Relaxed structures from a DFT study of the aqueous cleavage of the Si-N bond of Si(OH)2-NH in the ring Si(OH)2NH(SiH2NH)2 (a cluster model of silicon nitride) by F⁻; 3 further explicit waters

They can include metastable forms and fragments. Learned potentials proposed many of the starting structures.

The reactants' complex (1 F, 15 H, 3 N, 5 O and 3 Si atoms, charge -1, singlet), relaxed in B3LYP-D4 in a continuum of water:
27
pbc="F F F"
O -0.577 1.729 -0.549
Si 0.663 0.873 0.115
O 0.698 1.004 1.739
N 0.48 -0.797 -0.354
Si 0.772 -1.343 -1.977
N 1.785 -0.171 -2.741
Si 2.849 0.994 -2.03
N 2.146 1.455 -0.523
F -1.529 1.024 2.949
O -2.912 1.089 0.706
O -1.971 -1.527 3.104
O -2.255 -1.626 0.339
H -1.48 1.542 -0.179
H -0.181 1.023 2.241
H 0.849 -1.441 0.351
H 1.367 -2.701 -1.875
H -0.472 -1.449 -2.782
H 1.727 -0.132 -3.761
H 4.224 0.468 -1.799
H 2.983 2.126 -2.986
H 2.638 2.166 0.02
H -2.482 1.132 1.602
H -2.868 0.13 0.49
H -1.774 -0.546 3.108
H -1.164 -1.95 3.432
H -2.16 -1.712 1.317
H -1.355 -1.36 0.043

The products' complex (1 F, 15 H, 3 N, 5 O and 3 Si atoms, charge -1, singlet), relaxed in B3LYP-D4 in a continuum of water:
27
pbc="F F F"
O -1.025 -1.159 0.826
Si -0.892 -1.214 -0.752
O 0.511 -1.866 -1.316
N -1.17 0.332 -1.462
Si -0.949 1.892 -0.771
N 0.731 2.133 -0.367
Si 2.097 1.643 -1.31
N 2.552 0.002 -0.933
F -1.996 -2.226 -1.403
O 0.793 0.31 2.151
O -3.258 -0.262 1.954
O -0.681 -3.334 2.317
H -2.424 -0.607 1.522
H 1.283 -1.239 -1.213
H -1.283 0.335 -2.478
H -1.719 2.084 0.48
H -1.42 2.872 -1.783
H 0.913 2.943 0.232
H 3.173 2.628 -1.026
H 1.807 1.634 -2.765
H 2.809 -0.171 0.042
H 0.928 1.007 1.484
H 0.271 -3.511 2.316
H -3.68 -1.046 2.333
H 0.124 -0.279 1.707
H -0.788 -2.524 1.74
H 3.295 -0.376 -1.525

An intermediate (1 F, 15 H, 3 N, 5 O and 3 Si atoms, charge -1, singlet), relaxed in B3LYP-D4 in a continuum of water:
27
pbc="F F F"
O 0.04 2.048 -0.551
Si -0.722 0.701 0.152
O -1.025 1.581 1.61
N -2.373 0.289 -0.253
Si -2.711 -1.276 -0.899
N -1.654 -2.462 -0.192
Si -0.051 -2.217 0.42
N 0.164 -0.584 0.978
F -0.264 -0.204 -1.4
O 2.405 -0.141 -2.062
O 2.289 2.93 0.74
O 2.913 0.176 0.704
H 0.33 1.892 -1.462
H -1.243 2.512 1.472
H -3.056 0.615 0.429
H -4.113 -1.639 -0.544
H -2.642 -1.299 -2.385
H -1.976 -3.43 -0.225
H 0.991 -2.575 -0.576
H 0.15 -3.128 1.582
H 0.099 -0.501 1.994
H 1.437 -0.212 -1.937
H 2.728 -0.026 -1.141
H 2.038 3.248 1.62
H 1.435 2.688 0.304
H 1.981 -0.139 0.831
H 2.832 1.152 0.791

An intermediate (1 F, 15 H, 3 N, 5 O and 3 Si atoms, charge -1, singlet), relaxed in B3LYP-D4 in a continuum of water:
27
pbc="F F F"
O -1.367 1.984 0.125
Si -0.424 1.416 1.358
O 0.75 2.42 2.025
N -0.506 -0.257 1.832
Si -0.172 -1.807 1.168
N 1.354 -1.695 0.349
Si 2.274 -0.244 0.325
N 1.065 1.01 -0.023
F -1.561 1.88 2.554
O -2.999 -0.639 -1.739
O 0.428 -1.501 -2.651
O -0.812 0.79 -2.132
H -1.184 1.603 -0.793
H 0.435 2.884 2.815
H -1.086 -0.345 2.669
H -1.201 -2.278 0.2
H -0.141 -2.794 2.278
H 1.825 -2.564 0.092
H 2.921 0.137 1.6
H 3.297 -0.324 -0.741
H 1.512 1.926 -0.132
H -2.684 -1.351 -1.162
H 0.576 0.838 -0.93
H 0.731 -1.744 -1.758
H -0.046 -0.626 -2.502
H -2.178 -0.083 -1.919
H -0.807 1.366 -2.909

A reactant or product on its own (9 H, 3 N, 2 O and 3 Si atoms, singlet), relaxed in B3LYP-D4 in a continuum of water:
17
pbc="F F F"
O 2.888 0.166 -0.061
Si 1.326 0.661 0.145
O 1.618 2.244 0.519
N 0.466 -0.119 1.399
Si -0.906 -1.169 1.276
N -1.825 -0.669 -0.099
Si -1.24 0.029 -1.561
N 0.431 0.388 -1.29
H 3.028 -0.765 -0.286
H 0.852 2.788 0.754
H 0.819 0.038 2.346
H -0.475 -2.589 1.155
H -1.737 -1.056 2.5
H -2.838 -0.775 -0.021
H -1.32 -0.876 -2.74
H -2.066 1.223 -1.889
H 0.979 0.482 -2.148

A reactant or product on its own (1 F, 10 H, 3 N, 2 O and 3 Si atoms, singlet), relaxed in B3LYP-D4 in a continuum of water:
19
pbc="F F F"
N -1.135 -1.08 1.667
Si -0.164 0.197 2.373
N 1.131 0.633 1.325
Si 1.049 1.455 -0.193
N 0.981 0.41 -1.58
Si -0.211 -0.723 -2.003
O -1.465 -0.653 -0.986
O -0.709 -0.617 -3.557
F 0.414 -2.218 -1.978
H -0.708 -2.011 1.677
H -2.077 -1.17 2.058
H -1.104 1.328 2.546
H 0.437 -0.198 3.67
H 2.034 0.211 1.554
H -0.186 2.269 -0.119
H 2.251 2.296 -0.387
H 1.806 0.441 -2.183
H -1.354 -0.817 0.011
H -0.99 0.246 -3.895
